Relaxed surfaces of Zr4C2O3 (R-3m)

Miller indices refer to the conventional cell with roughly a = 3.4 Å, c = 33.6 Å. A slab's termination, or an adsorbate's site, needn't be the most stable one. Unless it was free, the lattice is the bulk crystal's, which may come from another functional.

A (0001) slab with H added as an adsorbate (C8HO12Zr16), relaxed in r2SCAN with the first 20 atoms held:
37
Lattice="6.7087 0 0 -3.3543 5.8099 0 0 0 24.7724" pbc="T T F"
O 0 0 6.201
O 3.354 0 6.201
O -1.677 2.905 6.201
O 1.677 2.905 6.201
Zr 0 1.937 7.099
Zr 3.354 1.937 7.099
Zr -1.677 4.842 7.099
Zr 1.677 4.842 7.099
C 1.677 0.968 8.509
C 5.032 0.968 8.509
C 0 3.873 8.509
C 3.354 3.873 8.509
Zr 0 0 9.764
Zr 3.354 0 9.764
Zr -1.677 2.905 9.764
Zr 1.677 2.905 9.764
O 0 1.937 11.136
O 3.354 1.937 11.136
O -1.677 4.842 11.136
O 1.677 4.842 11.136
Zr 5.03 0.974 12.531
Zr -0.007 3.869 12.531
Zr 3.358 3.869 12.531
Zr 1.676 0.967 12.561
C 0.007 0.004 13.786
C 3.343 0.004 13.786
C 1.675 2.893 13.786
C 5.029 2.904 13.803
Zr -0.071 1.975 15.12
Zr 3.42 1.975 15.12
Zr -1.68 4.761 15.12
Zr 1.675 4.84 15.218
O 5.029 0.944 16.12
O 0.016 3.883 16.12
O 3.332 3.883 16.12
O 1.674 0.967 16.324
H 1.674 0.967 17.286
